Relaxed structures from a DFT study of one In atom on free-standing monolayer GaSe with one Se vacancy in the upper face

They can include metastable forms and reference structures, such as a clean host or a free molecule. Learned potentials proposed many of the starting structures, and made any amorphous part.

A slab (Ga32InSe31, net moment 1 μB), relaxed in r2SCAN+rVV10:
64
Lattice="15.0029 0 0 -7.5014 12.9929 0 0 0 19" pbc="T T F"
Se 7.47 12.932 6.421
Se 5.587 3.213 6.623
Se 9.354 3.213 6.622
Se 1.824 3.265 6.562
Se 13.116 3.264 6.564
Se 7.47 6.442 6.602
Se -0.032 6.527 6.597
Se 3.71 6.476 6.607
Se 11.23 6.476 6.607
Se 5.587 9.698 6.576
Se 9.351 9.699 6.577
Se -1.908 9.752 6.598
Se 1.845 9.751 6.598
Se -3.801 12.98 6.609
Se 3.738 12.979 6.608
Se 7.471 0.001 6.666
Ga 1.763 1.065 7.672
Ga 13.176 1.064 7.673
Ga -0.031 4.36 7.746
Ga 5.599 7.544 7.748
Ga 9.34 7.544 7.748
Ga 7.469 10.822 7.697
Ga 5.558 1.056 7.794
Ga 9.383 1.056 7.794
Ga 3.7 4.304 7.753
Ga 7.47 4.285 7.776
Ga 11.24 4.304 7.753
Ga -1.911 7.592 7.762
Ga 1.848 7.591 7.762
Ga -3.8 10.805 7.75
Ga -0.031 10.81 7.779
Ga 3.737 10.804 7.751
Ga 1.383 1.102 10.091
Ga 13.562 1.097 10.091
Ga 5.494 1.06 10.23
Ga 9.45 1.06 10.23
Ga 3.693 4.295 10.184
Ga 7.471 4.259 10.21
Ga 11.248 4.296 10.185
Ga -0.032 4.413 10.185
Ga 5.605 7.514 10.177
Ga 9.334 7.514 10.178
Ga -1.922 7.619 10.196
Ga 1.858 7.618 10.196
Ga -3.843 10.826 10.177
Ga -0.031 10.827 10.209
Ga 3.78 10.825 10.178
Ga 7.467 10.883 10.158
Se 3.417 0.018 11.263
Se 11.525 0.017 11.263
Se -1.851 3.238 11.318
Se 1.788 3.239 11.32
Se 3.706 6.47 11.344
Se 11.234 6.472 11.344
Se 5.621 9.689 11.318
Se 9.317 9.692 11.317
Se 7.472 0.001 11.351
Se 5.56 3.218 11.376
Se 9.381 3.218 11.376
Se 7.47 6.431 11.353
Se -0.032 6.565 11.356
Se -1.942 9.789 11.358
Se 1.879 9.788 11.357
In 7.485 12.668 12.579

A slab (Ga32InSe31, net moment 1 μB), relaxed in r2SCAN+rVV10:
64
Lattice="15.0029 0 0 -7.5014 12.9929 0 0 0 19" pbc="T T F"
In 13.036 1.138 6.048
Se -7.466 12.969 8.003
Se 3.764 0.012 8.114
Se 5.639 3.25 8.15
Se 1.875 3.294 8.094
Se -0.02 6.506 8.146
Se 3.738 6.501 8.145
Se 7.506 6.481 8.148
Se 5.583 9.716 8.088
Se 9.376 9.723 8.108
Se -1.889 9.753 8.14
Se 1.856 9.755 8.145
Se 7.525 0.012 8.187
Se 9.395 3.237 8.17
Se 11.255 6.469 8.184
Se 11.311 0.005 8.309
Se 13.152 3.193 8.312
Ga 1.883 1.121 9.264
Ga 5.615 1.084 9.315
Ga 3.755 4.333 9.292
Ga 7.507 4.326 9.322
Ga -1.884 7.598 9.324
Ga 1.858 7.588 9.306
Ga 5.625 7.572 9.29
Ga 9.371 7.585 9.312
Ga -3.774 10.839 9.282
Ga -0.02 10.824 9.324
Ga 7.471 10.792 9.255
Ga 9.364 1.108 9.389
Ga 11.223 4.33 9.389
Ga 0.073 4.375 9.36
Ga 3.749 10.741 9.356
Ga 13.285 0.989 9.513
Ga 5.556 1.091 11.748
Ga 1.547 1.156 11.721
Ga 3.744 4.329 11.725
Ga 1.843 7.599 11.742
Ga 5.624 7.583 11.722
Ga 9.335 7.633 11.745
Ga -3.85 10.883 11.708
Ga 7.28 11.066 11.712
Ga 9.481 1.059 11.819
Ga 7.535 4.309 11.756
Ga 11.323 4.257 11.819
Ga -0.008 4.355 11.798
Ga -1.91 7.619 11.755
Ga -0.05 10.838 11.756
Ga 3.731 10.822 11.795
Ga 13.87 0.659 11.863
Se 3.552 0.066 12.812
Se 9.222 9.878 12.811
Se 7.483 0.013 12.89
Se -1.777 3.102 12.864
Se 1.884 3.29 12.92
Se 5.624 3.258 12.89
Se -0.033 6.541 12.913
Se 3.736 6.505 12.865
Se 7.492 6.491 12.887
Se 11.231 6.509 12.89
Se 5.597 9.715 12.916
Se -1.968 9.8 12.888
Se 1.824 9.754 12.912
Se 3.937 12.98 12.861
Se 9.404 3.233 12.952

A slab (Ga32InSe31, net moment 1 μB), relaxed in r2SCAN+rVV10:
64
Lattice="15.0029 0 0 -7.5014 12.9929 0 0 0 19" pbc="T T F"
In 5.502 11.949 6.045
Se -7.449 12.959 8.003
Se 3.782 0.004 8.104
Se 1.875 3.296 8.098
Se -1.885 9.749 8.15
Se 9.378 9.721 8.131
Se 7.52 0.004 8.187
Se -1.846 3.203 8.22
Se 9.404 3.237 8.18
Se 5.644 3.252 8.155
Se -0.013 6.507 8.159
Se 3.74 6.504 8.161
Se 7.512 6.483 8.162
Se 11.256 6.466 8.201
Se 5.588 9.737 8.188
Se 1.864 9.756 8.167
Se 3.799 12.985 8.327
Ga 1.923 1.128 9.265
Ga 5.618 1.085 9.317
Ga 0.022 4.348 9.342
Ga 3.75 4.323 9.298
Ga 7.519 4.317 9.33
Ga 5.629 7.518 9.327
Ga -1.88 7.592 9.334
Ga 1.853 7.584 9.328
Ga 9.383 7.581 9.334
Ga -3.763 10.84 9.293
Ga -0.022 10.822 9.338
Ga 7.527 10.838 9.321
Ga 13.296 1.049 9.431
Ga 9.339 1.114 9.392
Ga 11.283 4.299 9.374
Ga 3.706 10.772 9.426
Ga 1.536 1.141 11.721
Ga 3.748 4.325 11.729
Ga -3.848 10.882 11.722
Ga 13.822 0.702 11.806
Ga 5.554 1.089 11.75
Ga 9.471 1.055 11.823
Ga 11.332 4.246 11.806
Ga -0.006 4.346 11.78
Ga 7.536 4.31 11.763
Ga -1.908 7.612 11.765
Ga 1.838 7.596 11.764
Ga 5.629 7.593 11.762
Ga 9.341 7.638 11.767
Ga -0.051 10.831 11.772
Ga 7.288 11.11 11.766
Ga 3.713 10.812 11.854
Se 3.555 0.067 12.816
Se 9.231 9.882 12.841
Se 7.478 0.011 12.896
Se 11.429 -0.001 12.866
Se -1.768 3.086 12.871
Se 9.407 3.232 12.948
Se 1.883 3.285 12.911
Se 5.627 3.255 12.896
Se -0.036 6.524 12.92
Se 3.737 6.502 12.878
Se 7.497 6.49 12.905
Se 11.236 6.496 12.897
Se 5.602 9.725 12.946
Se -1.969 9.794 12.899
Se 1.806 9.742 12.955

A slab (Ga32InSe31, net moment 1 μB), relaxed in r2SCAN+rVV10:
64
Lattice="15.0029 0 0 -7.5014 12.9929 0 0 0 19" pbc="T T F"
Se 11.251 0.014 7.011
Se -1.841 3.307 7.015
Se 1.886 3.298 7.007
Se -3.719 6.517 7.03
Se 5.638 9.74 7.015
Se -5.56 9.75 7.019
Se -3.703 12.978 7.005
Se 7.51 0.022 7.069
Se 5.631 3.252 7.098
Se 9.401 3.267 7.052
Se 0.036 6.512 7.084
Se 3.774 6.496 7.068
Se 7.529 6.511 7.052
Se -1.845 9.769 7.086
Se 1.918 9.771 7.07
Se 7.46 12.973 7.175
Ga 1.915 1.107 8.084
Ga 5.628 1.078 8.238
Ga 9.403 1.098 8.203
Ga 13.04 1.175 8.236
Ga 0.023 4.338 8.236
Ga 3.747 4.339 8.239
Ga 7.528 4.348 8.214
Ga 11.285 4.36 8.195
Ga -1.856 7.591 8.213
Ga 1.914 7.605 8.223
Ga 5.651 7.596 8.204
Ga 9.416 7.597 8.196
Ga 7.536 10.714 8.238
Ga -3.733 10.847 8.238
Ga 0.041 10.85 8.223
Ga 3.805 10.862 8.21
Ga 9.405 1.107 10.633
Ga 7.526 4.347 10.641
Ga 11.27 4.386 10.63
Ga -1.85 7.593 10.637
Ga 1.924 7.619 10.649
Ga 5.66 7.594 10.634
Ga 9.432 7.569 10.63
Ga 0.059 10.851 10.65
Ga 5.666 1.071 10.681
In 2.083 1.198 10.678
Ga 13.013 1.277 10.676
Ga 0.033 4.37 10.687
Ga 3.76 4.375 10.681
Ga 7.616 10.636 10.678
Ga -3.698 10.838 10.689
Ga 3.83 10.876 10.651
Ga 7.362 12.916 11.221
Se 7.557 0.022 11.811
Se 11.235 0.039 11.84
Se 5.647 3.262 11.799
Se 9.406 3.274 11.786
Se -3.716 6.517 11.811
Se 3.796 6.536 11.813
Se 7.537 6.511 11.787
Se 0.034 6.553 11.796
Se -1.808 9.745 11.797
Se 5.652 9.715 11.838
Se 1.944 9.785 11.798
Se -1.889 3.382 11.864
Se -5.516 9.667 11.865
Se 1.902 3.44 11.99
Se -3.569 12.92 11.995

A slab (Ga32InSe31, net moment 1 μB), relaxed in r2SCAN+rVV10:
64
Lattice="15.0029 0 0 -7.5014 12.9929 0 0 0 19" pbc="T T F"
Se 11.18 0.007 6.969
Se -1.863 3.328 7.033
Se -3.73 6.51 7.035
Se -5.552 9.717 7.033
Se 5.596 9.682 6.972
Se 7.365 12.916 6.988
Se 7.485 0.012 7.134
Se 5.57 3.217 7.148
Se 1.837 3.31 7.123
Se 9.345 3.251 7.076
Se 0.023 6.533 7.086
Se 3.753 6.478 7.135
Se 7.487 6.47 7.075
Se -1.834 9.748 7.088
Se 1.9 9.76 7.085
Se -3.719 12.931 7.126
Ga 13.035 1.115 8.105
Ga 7.484 10.736 8.106
Ga 9.388 1.085 8.237
Ga 11.235 4.352 8.192
Ga -1.863 7.587 8.223
Ga 5.633 7.59 8.237
Ga 9.385 7.556 8.192
Ga 3.8 10.858 8.175
Ga 5.599 1.048 8.302
Ga 3.706 4.326 8.302
Ga 7.467 4.313 8.253
Ga -0.02 4.389 8.281
Ga 1.889 7.607 8.259
Ga -3.713 10.783 8.282
Ga 0.03 10.827 8.259
In 1.769 1.025 8.464
Ga 13.148 1.385 10.514
Ga 7.775 10.699 10.515
Ga 11.179 4.403 10.621
Ga 9.401 7.482 10.62
Ga 3.916 10.925 10.611
Ga 5.607 1.036 10.734
Ga 9.47 1.102 10.671
Ga 3.697 4.338 10.734
Ga 7.437 4.296 10.683
Ga -0.065 4.544 10.73
Ga -1.843 7.598 10.654
Ga 1.938 7.66 10.688
Ga 5.688 7.652 10.671
Ga -3.599 10.665 10.73
Ga 0.101 10.843 10.688
Ga 0.577 1.682 10.936
Ga -5.755 12.657 10.945
Se 7.584 0.018 11.835
Se 11.457 0.094 11.781
Se 9.356 3.268 11.815
Se -3.727 6.512 11.816
Se 7.508 6.471 11.815
Se 3.806 6.56 11.833
Se 2.042 9.842 11.807
Se 5.809 9.878 11.779
Se 5.565 3.215 11.876
Se 13.016 3.438 11.858
Se 0.03 6.659 11.883
Se 9.485 9.555 11.859
Se -1.72 9.69 11.882
Se 1.76 3.497 12.03
Se -3.591 12.769 12.031

A slab (Ga32InSe31, net moment 1 μB), relaxed in r2SCAN+rVV10:
64
Lattice="15.0029 0 0 -7.5014 12.9929 0 0 0 19" pbc="T T F"
Se 11.209 0.004 7.023
Se -1.845 3.303 7.039
Se 1.885 3.364 7.026
Se -5.566 9.749 7.044
Se 5.61 9.71 7.03
Se -3.648 12.945 7.027
Se 7.518 0.018 7.095
Se 5.632 3.253 7.12
Se 9.399 3.264 7.086
Se -3.719 6.518 7.068
Se 0.021 6.524 7.118
Se 3.774 6.505 7.097
Se 7.525 6.511 7.087
Se -1.842 9.751 7.119
Se 1.903 9.762 7.099
Se 7.363 12.918 7.144
Ga 9.393 1.094 8.239
Ga 13.003 1.153 8.236
Ga 7.526 4.347 8.243
Ga 11.285 4.357 8.224
Ga 5.643 7.59 8.242
Ga 9.413 7.598 8.226
Ga 7.499 10.696 8.239
Ga 3.792 10.854 8.227
In 1.874 1.084 8.321
Ga 5.644 1.074 8.256
Ga 0.017 4.353 8.254
Ga 3.751 4.354 8.257
Ga -1.859 7.59 8.26
Ga 1.908 7.601 8.257
Ga -3.723 10.833 8.256
Ga 0.034 10.847 8.256
Ga 5.677 1.092 10.695
Ga 9.41 1.105 10.67
Ga 13.039 1.266 10.673
Ga 0.025 4.35 10.702
Ga 3.782 4.37 10.696
Ga 7.533 4.351 10.669
Ga 11.272 4.385 10.659
Ga -1.85 7.593 10.686
Ga 1.923 7.613 10.683
Ga 5.661 7.599 10.673
Ga 9.433 7.571 10.661
Ga 7.621 10.664 10.678
Ga -3.718 10.839 10.705
Ga 0.054 10.853 10.683
Ga 3.829 10.875 10.668
Ga 2.079 1.194 10.934
Ga 7.463 12.977 11.194
Se 7.549 0.021 11.85
Se 5.657 3.267 11.833
Se 9.409 3.274 11.82
Se -3.719 6.516 11.849
Se 0.043 6.532 11.834
Se 7.539 6.513 11.822
Se -1.821 9.762 11.835
Se 1.944 9.784 11.825
Se 11.262 0.038 11.856
Se -1.89 3.367 11.882
Se 3.792 6.528 11.851
Se -5.528 9.675 11.886
Se 5.665 9.741 11.856
Se 1.919 3.364 11.975
Se -3.623 12.972 11.977

A slab (Ga32InSe31, net moment 1 μB), relaxed in r2SCAN+rVV10:
64
Lattice="15.0029 0 0 -7.5014 12.9929 0 0 0 19" pbc="T T F"
Se 1.903 3.347 7.027
Se 5.589 9.712 6.984
Se -3.64 12.972 7.021
Se 7.541 0.018 7.099
Se -1.825 3.273 7.106
Se 5.651 3.26 7.116
Se 9.418 3.261 7.096
Se -3.715 6.501 7.087
Se 0.014 6.512 7.122
Se 3.772 6.508 7.088
Se 7.535 6.512 7.085
Se -5.566 9.746 7.054
Se -1.855 9.752 7.118
Se 1.884 9.754 7.097
Se 7.47 12.933 7.123
Se 3.741 12.985 7.055
Ga 9.41 1.094 8.247
Ga 13.109 1.078 8.195
Ga 7.538 4.349 8.245
Ga 3.76 4.353 8.248
Ga 5.645 7.599 8.218
Ga 9.417 7.598 8.235
Ga 7.477 10.708 8.183
Ga 3.781 10.823 8.224
Ga -3.725 10.867 8.249
Ga 5.657 1.079 8.252
Ga 0.063 4.346 8.27
Ga 11.291 4.346 8.255
Ga -1.859 7.592 8.264
Ga 1.902 7.591 8.254
Ga 0.021 10.846 8.257
In 1.95 1.117 8.459
Ga 12.989 1.159 10.636
Ga 7.431 10.682 10.608
Ga 5.68 1.103 10.69
Ga 9.4 1.105 10.678
Ga 0.059 4.346 10.716
Ga 3.798 4.387 10.684
Ga 7.548 4.359 10.673
Ga 11.281 4.368 10.688
Ga -1.863 7.605 10.688
Ga 1.904 7.598 10.683
Ga 5.648 7.593 10.651
Ga 9.415 7.602 10.669
Ga 3.779 10.828 10.669
Ga -3.751 10.89 10.695
Ga 0.017 10.853 10.684
Ga 2.022 1.243 11.112
Ga -7.433 12.972 11.314
Se 7.556 0.022 11.849
Se 5.674 3.281 11.826
Se 9.416 3.268 11.842
Se 0.017 6.531 11.842
Se 3.796 6.543 11.835
Se 7.532 6.526 11.818
Se -5.622 9.765 11.829
Se -1.87 9.775 11.832
Se 1.894 9.766 11.83
Se -1.847 3.271 11.86
Se -3.727 6.521 11.86
Se 5.603 9.705 11.87
Se 3.75 12.99 11.864
Se 3.921 0.005 11.987
Se 1.969 3.466 12.016

A slab (Ga32InSe31, net moment 1 μB), relaxed in r2SCAN+rVV10:
64
Lattice="15.0029 0 0 -7.5014 12.9929 0 0 0 19" pbc="T T F"
In 2.004 1.453 6.067
Se 7.345 12.7 6.918
Se -5.483 9.611 7.489
Se -3.482 12.904 7.465
Se 7.531 6.467 7.743
Se -1.734 9.622 7.67
Se 5.54 9.623 7.703
Se 0.163 12.99 7.747
Se 11.321 0.013 7.797
Se 5.657 3.307 7.758
Se -3.647 6.387 7.819
Se 3.733 6.394 7.797
Se 1.931 9.683 7.815
Se -1.727 3.197 7.851
Se 9.464 3.23 7.852
Se 0.11 6.331 7.909
Ga 7.584 10.808 8.375
Ga 13.5 0.851 8.612
Ga -3.659 10.822 8.633
Se 1.989 2.844 8.731
Ga 5.688 1.062 8.762
Ga 9.441 7.556 8.83
Ga 7.554 4.326 8.939
Ga -1.784 7.534 8.939
Ga 5.627 7.508 8.907
Ga 0.04 10.813 8.879
Ga 3.781 10.85 8.928
Ga 9.473 1.06 8.997
Ga 11.364 4.24 9.021
Ga 1.934 7.533 9.013
Ga 3.895 4.351 9.12
Ga -0.012 4.256 9.226
Ga 14.725 0.353 10.666
Ga 1.813 1.502 10.904
Ga 7.488 10.88 10.917
Ga -3.772 10.923 11.049
Ga 5.646 1.175 11.191
Ga 5.631 7.613 11.339
Ga 9.375 7.664 11.254
Ga -0.019 10.874 11.307
Ga 9.339 1.137 11.426
Ga 7.507 4.384 11.374
Ga 1.901 7.613 11.446
Ga -1.864 7.664 11.366
Ga 3.748 10.909 11.366
Ga 11.261 4.366 11.464
Ga 3.834 4.469 11.54
Ga -0.069 4.422 11.65
Se 3.575 0.186 12.035
Ga 13.102 1.122 12.205
Se -5.685 9.934 12.226
Se 5.746 9.872 12.328
Se -1.974 9.886 12.411
Se 7.411 0.04 12.472
Se -3.782 6.609 12.486
Se 7.538 6.583 12.48
Se 1.864 9.813 12.511
Se 5.689 3.247 12.561
Se 1.908 3.32 12.594
Se 9.356 3.305 12.576
Se -0.018 6.65 12.655
Se 3.807 6.638 12.668
Se 3.564 12.964 12.768
Se -1.965 3.454 12.933

A slab (Ga32InSe31, net moment 1 μB), relaxed in r2SCAN+rVV10:
64
Lattice="15.0029 0 0 -7.5014 12.9929 0 0 0 19" pbc="T T F"
In 1.912 1.106 6.308
Se -1.819 3.321 7.7
Se 5.518 9.637 7.656
Se -5.536 9.758 7.699
Se 3.605 12.955 7.659
Se 7.453 0.007 7.796
Se 5.657 3.268 7.834
Se 9.412 3.259 7.843
Se -3.707 6.522 7.834
Se 0.032 6.484 7.838
Se 3.731 6.453 7.796
Se 7.528 6.523 7.844
Se -1.871 9.78 7.838
Se 1.841 9.726 7.868
Se 7.363 12.913 8.221
Se 3.599 0.154 8.508
Se 1.932 3.042 8.51
Ga 12.84 1.185 8.854
Ga 7.444 10.526 8.853
Ga 3.761 10.834 8.906
Ga 9.338 1.06 8.954
Ga 11.321 4.345 8.958
Ga 7.536 4.352 8.992
Ga 1.896 7.549 9.012
Ga -1.829 7.607 8.998
Ga 5.586 7.559 8.953
Ga 9.422 7.633 8.958
Ga -0.018 10.863 9.012
Ga 5.74 1.162 9.093
Ga -0.045 4.357 9.069
Ga 3.875 4.393 9.094
Ga -3.753 10.777 9.067
Ga 2.214 1.281 10.716
Ga 0.161 0.094 10.756
Ga 13.006 1.207 11.298
Ga 7.545 10.662 11.297
Ga 3.817 10.867 11.347
Ga 9.412 1.075 11.401
Ga 11.34 4.341 11.399
Ga 7.548 4.359 11.424
Ga -1.811 7.618 11.441
Ga 1.923 7.574 11.447
Ga 5.636 7.616 11.401
Ga 9.429 7.653 11.399
Ga 0.017 10.874 11.447
Ga 5.783 1.151 11.518
Ga 0.028 4.36 11.486
Ga 3.887 4.435 11.518
Ga -3.714 10.84 11.484
Se 3.766 0.116 12.402
Se 1.982 3.207 12.404
Se 9.448 3.263 12.526
Se -3.711 6.521 12.543
Se 7.549 6.554 12.526
Se 1.938 9.783 12.514
Se 11.311 0.012 12.553
Se -1.836 3.241 12.641
Se 0.045 6.532 12.636
Se -5.614 9.785 12.639
Se -1.825 9.768 12.636
Se 5.665 9.791 12.553
Se 7.607 0.007 12.67
Se 5.736 3.313 12.692
Se 3.808 6.587 12.671

A slab (Ga32InSe31, net moment 1 μB), relaxed in r2SCAN+rVV10:
64
Lattice="15.0029 0 0 -7.5014 12.9929 0 0 0 19" pbc="T T F"
Se -1.874 3.288 7.039
Se -5.589 9.722 7.034
Se 5.589 9.713 7.042
Se 7.482 0 7.099
Se 5.605 3.236 7.119
Se 9.376 3.244 7.11
Se 1.85 3.255 7.101
Se -3.745 6.498 7.083
Se 0.001 6.49 7.141
Se 3.737 6.479 7.096
Se 7.497 6.496 7.11
Se -1.881 9.751 7.14
Se 1.883 9.75 7.132
Se -3.759 12.971 7.102
Se 3.712 12.978 7.05
Se 7.445 12.954 7.446
Ga 11.265 4.339 8.244
Ga 5.604 7.577 8.248
Ga 9.391 7.584 8.242
Ga 1.931 1.117 8.287
Ga 5.612 1.067 8.27
Ga 9.368 1.067 8.253
Ga 12.94 1.195 8.311
Ga -0.025 4.314 8.284
Ga 3.73 4.327 8.269
Ga 7.495 4.326 8.256
Ga -1.886 7.575 8.271
Ga 1.885 7.579 8.273
Ga 7.502 10.59 8.311
Ga -3.782 10.816 8.283
Ga 0.003 10.837 8.273
Ga 3.779 10.841 8.261
Ga 5.652 1.075 10.706
Ga 9.362 1.078 10.688
Ga 2.182 1.269 10.702
Ga 12.89 1.339 10.732
Ga -0.023 4.331 10.731
Ga 7.496 4.33 10.68
Ga 3.754 4.364 10.704
Ga 11.241 4.378 10.681
Ga -1.882 7.581 10.699
Ga 1.894 7.592 10.698
Ga 5.61 7.57 10.684
Ga 9.407 7.553 10.678
Ga 7.588 10.497 10.731
Ga -3.77 10.815 10.73
Ga 0.017 10.842 10.699
Ga 3.803 10.858 10.705
In 7.46 12.968 11.177
Se 5.623 3.25 11.846
Se 9.374 3.256 11.826
Se 0.011 6.52 11.847
Se 7.503 6.493 11.823
Se -1.857 9.751 11.846
Se 1.904 9.766 11.837
Se 7.506 0.003 11.876
Se 11.191 0.018 11.91
Se 1.894 3.326 11.941
Se -3.749 6.502 11.865
Se 3.752 6.501 11.874
Se 5.601 9.677 11.913
Se -3.682 12.978 11.938
Se -1.94 3.405 11.966
Se -5.532 9.617 11.962

A slab (Ga32InSe31, net moment 1 μB), relaxed in r2SCAN+rVV10:
64
Lattice="15.0029 0 0 -7.5014 12.9929 0 0 0 19" pbc="T T F"
Se 7.445 12.936 6.197
Se 11.229 0.011 6.445
Se -1.851 3.272 6.448
Se -5.567 9.695 6.38
Se 5.583 9.691 6.36
Se 7.475 0.015 6.519
Se 5.609 3.24 6.497
Se 9.377 3.245 6.488
Se -3.722 6.477 6.476
Se 0.017 6.511 6.472
Se 3.74 6.469 6.495
Se 7.502 6.468 6.469
Se -1.861 9.75 6.467
Se 1.872 9.753 6.459
Se -3.788 12.984 6.496
Se 1.862 3.219 6.554
Ga 7.5 10.794 7.422
Ga 13.186 1.052 7.506
Ga 1.73 0.983 7.578
Ga 9.379 1.082 7.646
Ga 7.494 4.313 7.645
Ga 11.273 4.311 7.628
Ga -1.858 7.591 7.631
Ga 1.882 7.596 7.638
Ga 5.627 7.579 7.605
Ga 9.389 7.563 7.596
Ga -3.753 10.806 7.621
Ga 0.005 10.826 7.64
Ga 3.769 10.824 7.576
Ga 5.574 1.08 7.66
Ga 3.747 4.317 7.681
Ga -0.005 4.361 7.658
Ga 1.071 0.419 9.858
Ga 7.692 10.918 9.875
Ga 13.421 1.138 9.973
Ga 9.395 7.544 10.027
Ga 5.679 7.645 10.039
Ga 3.84 10.879 10.003
Ga 5.521 1.101 10.093
Ga 9.432 1.097 10.077
Ga 7.497 4.31 10.08
Ga 11.271 4.321 10.06
Ga 0.014 4.41 10.089
Ga 3.769 4.354 10.111
Ga -1.849 7.618 10.066
Ga 1.909 7.638 10.072
Ga -3.756 10.806 10.06
Ga 0.029 10.851 10.07
Se 3.473 0.022 11.079
Se 11.456 0.058 11.125
Se 1.847 3.236 11.125
Se 5.786 9.887 11.11
Se 7.486 0.026 11.212
Se -1.829 3.251 11.219
Se 9.398 3.255 11.238
Se -3.721 6.494 11.206
Se 7.514 6.495 11.203
Se 0.026 6.575 11.246
Se 3.797 6.569 11.224
Se 9.381 9.704 11.185
Se -1.857 9.783 11.233
Se 1.957 9.821 11.204
Se 5.62 3.246 11.278
In 1.008 1.015 12.803

A slab (Ga32InSe31, net moment 1 μB), relaxed in r2SCAN+rVV10:
64
Lattice="15.0029 0 0 -7.5014 12.9929 0 0 0 19" pbc="T T F"
In 1.902 1.113 6.308
Se -1.831 3.333 7.699
Se 5.51 9.65 7.663
Se -5.546 9.772 7.705
Se 3.595 12.966 7.661
Se 7.444 0.018 7.798
Se 5.649 3.278 7.836
Se 9.402 3.271 7.846
Se -3.718 6.535 7.836
Se 0.021 6.496 7.84
Se 3.723 6.465 7.798
Se 7.519 6.535 7.848
Se -1.883 9.792 7.843
Se 1.831 9.737 7.871
Se 7.351 12.926 8.226
Se 3.591 0.167 8.516
Se 1.919 3.05 8.508
Ga 12.827 1.199 8.859
Ga 7.434 10.541 8.859
Ga 3.75 10.845 8.909
Ga 9.329 1.071 8.956
Ga 7.527 4.364 8.995
Ga 11.311 4.357 8.959
Ga -1.84 7.618 9.001
Ga 1.886 7.559 9.013
Ga 5.576 7.57 8.957
Ga 9.413 7.645 8.962
Ga -0.027 10.873 9.015
Ga 5.735 1.174 9.097
Ga -0.055 4.366 9.066
Ga 3.862 4.401 9.091
Ga -3.762 10.788 9.075
Ga 2.209 1.282 10.715
Ga 0.151 0.104 10.761
Ga 12.996 1.216 11.302
Ga 7.535 10.672 11.304
Ga 9.403 1.085 11.404
Ga 7.539 4.37 11.427
Ga 11.331 4.35 11.401
Ga -1.82 7.627 11.444
Ga 1.913 7.583 11.448
Ga 5.626 7.625 11.405
Ga 9.418 7.664 11.404
Ga 0.008 10.884 11.45
Ga 3.806 10.877 11.351
Ga 5.775 1.16 11.521
Ga 0.018 4.367 11.483
Ga 3.876 4.444 11.515
Ga -3.723 10.848 11.492
Se 3.759 0.124 12.408
Se 1.972 3.212 12.399
Se 9.439 3.273 12.529
Se -3.721 6.531 12.546
Se 7.538 6.563 12.53
Se 1.927 9.792 12.518
Se 11.3 0.022 12.556
Se -1.846 3.251 12.643
Se 0.036 6.539 12.636
Se -5.625 9.795 12.646
Se -1.833 9.776 12.64
Se 5.653 9.8 12.557
Se 7.598 0.017 12.674
Se 5.724 3.324 12.692
Se 3.797 6.594 12.671

A slab (Ga32InSe31, net moment 1 μB), relaxed in r2SCAN+rVV10:
64
Lattice="15.0029 0 0 -7.5014 12.9929 0 0 0 19" pbc="T T F"
In 1.934 1.153 6.049
Se 7.437 12.987 8.008
Se 11.208 0.027 8.112
Se -1.905 3.311 8.093
Se 9.334 3.266 8.148
Se -0.009 6.522 8.146
Se 7.468 6.499 8.148
Se 11.236 6.518 8.145
Se -5.615 9.734 8.093
Se 5.598 9.74 8.111
Se -1.886 9.77 8.145
Se 1.86 9.768 8.138
Se 7.448 0.028 8.185
Se 5.579 3.254 8.17
Se 3.72 6.486 8.185
Se 3.663 0.021 8.308
Se 1.821 3.209 8.313
Ga 9.357 1.099 9.313
Ga 13.086 1.139 9.265
Ga 7.467 4.344 9.321
Ga 11.22 4.349 9.291
Ga -1.888 7.604 9.307
Ga 1.854 7.614 9.324
Ga 5.604 7.602 9.313
Ga 9.349 7.588 9.291
Ga -0.009 10.84 9.323
Ga 7.5 10.809 9.265
Ga 3.743 10.856 9.283
Ga 5.609 1.124 9.387
Ga 3.751 4.346 9.388
Ga -0.103 4.392 9.359
Ga -3.777 10.757 9.356
Ga 1.692 1.007 9.515
Ga 9.417 1.107 11.745
Ga 13.428 1.165 11.723
Ga 11.231 4.344 11.724
Ga -1.872 7.614 11.742
Ga 9.349 7.599 11.724
Ga 5.639 7.652 11.747
Ga 3.819 10.899 11.71
Ga 7.695 11.092 11.722
Ga 5.497 1.075 11.817
Ga 3.652 4.274 11.818
Ga 7.439 4.328 11.755
Ga -0.022 4.37 11.798
Ga 1.881 7.635 11.756
Ga -3.758 10.837 11.795
Ga 0.022 10.853 11.754
Ga 1.118 0.672 11.867
Se 11.418 0.082 12.813
Se 5.751 9.896 12.815
Se 3.542 0.002 12.863
Se 7.492 0.028 12.889
Se 1.747 3.114 12.861
Se 9.35 3.274 12.887
Se 13.091 3.303 12.919
Se -3.764 6.52 12.865
Se 3.743 6.525 12.89
Se 7.482 6.508 12.889
Se 0.005 6.555 12.913
Se 9.378 9.731 12.917
Se -1.852 9.769 12.912
Se 1.938 9.814 12.889
Se 5.572 3.249 12.951
